Relaxed crystal structures

Li2CdSn (Fm-3m), relaxed in r2SCAN:
{"group": "Fm-3m", "cell": {"a": 6.677}, "sites": [["Li", "8c", 0.25, 0.25, 0.25], ["Cd", "4a", 0, 0, 0], ["Sn", "4b", 0.5, 0.5, 0.5]]}

Li5Sn (Cmcm), relaxed in r2SCAN:
{"group": "Cmcm", "cell": {"a": 5.658, "b": 9.298, "c": 8.08}, "sites": [["Sn", "4c", 0, 0.1365, 0.25], ["Li", "4c", 0, 0.6183, 0.25], ["Li", "16h", 0.2407, 0.1243, 0.582]]}

Li8SnSi (R-3m), relaxed in r2SCAN:
{"group": "R-3m", "cell": {"a": 4.614, "c": 27.014}, "sites": [["Sn", "3a", 0, 0, 0], ["Si", "3b", 0, 0, 0.5], ["Li", "6c", 0, 0, 0.1046], ["Li", "6c", 0, 0, 0.1939], ["Li", "6c", 0, 0, 0.3058], ["Li", "6c", 0, 0, 0.4013]]}

Li2MgSn (F-43m), relaxed in r2SCAN:
{"group": "F-43m", "cell": {"a": 6.771}, "sites": [["Sn", "4a", 0, 0, 0], ["Li", "4b", 0.5, 0.5, 0.5], ["Mg", "4c", 0.25, 0.25, 0.25], ["Li", "4d", 0.75, 0.75, 0.75]]}

Li8AlSn (R-3m), relaxed in r2SCAN:
{"group": "R-3m", "cell": {"a": 4.687, "c": 27.952}, "sites": [["Sn", "3a", 0, 0, 0], ["Al", "3b", 0, 0, 0.5], ["Li", "6c", 0, 0, 0.1018], ["Li", "6c", 0, 0, 0.1954], ["Li", "6c", 0, 0, 0.3032], ["Li", "6c", 0, 0, 0.397]]}

Li8SnB (R-3m), relaxed in r2SCAN:
{"group": "R-3m", "cell": {"a": 4.483, "c": 26.604}, "sites": [["Sn", "3a", 0, 0, 0], ["B", "3b", 0, 0, 0.5], ["Li", "6c", 0, 0, 0.104], ["Li", "6c", 0, 0, 0.192], ["Li", "6c", 0, 0, 0.3045], ["Li", "6c", 0, 0, 0.4075]]}

Li8SnSi (P4/m), relaxed in r2SCAN:
{"group": "P4/m", "cell": {"a": 6.16, "c": 4.428}, "sites": [["Sn", "1a", 0, 0, 0], ["Si", "1d", 0.5, 0.5, 0.5], ["Li", "4j", 0.2234, 0.4085, 0], ["Li", "4k", 0.2807, 0.1355, 0.5]]}

Li8SnSi (C2/m), relaxed in r2SCAN:
{"group": "C2/m", "cell": {"a": 18.396, "b": 4.516, "c": 8.781, "beta": 113.88}, "sites": [["Li", "4i", 0.0114, 0, 0.3128], ["Li", "4i", 0.0934, 0, 0.1209], ["Li", "4i", 0.1487, 0, 0.5898], ["Li", "4i", 0.2271, 0, 0.4001], ["Li", "4i", 0.2811, 0, 0.1225], ["Li", "4i", 0.3024, 0, 0.8691], ["Li", "4i", 0.423, 0, 0.3586], ["Li", "4i", 0.4499, 0, 0.0957], ["Sn", "4i", 0.3846, 0, 0.6512], ["Si", "4i", 0.1385, 0, 0.875]]}

Li8SnSi (I41/a), relaxed in r2SCAN:
{"group": "I4_1/a", "origin": 1, "cell": {"a": 8.689, "c": 8.91}, "sites": [["Sn", "4a", 0, 0, 0], ["Si", "4b", 0, 0, 0.5], ["Li", "16f", 0.3128, 0.0781, 0.0071], ["Li", "16f", 0.2951, 0.0871, 0.495]]}
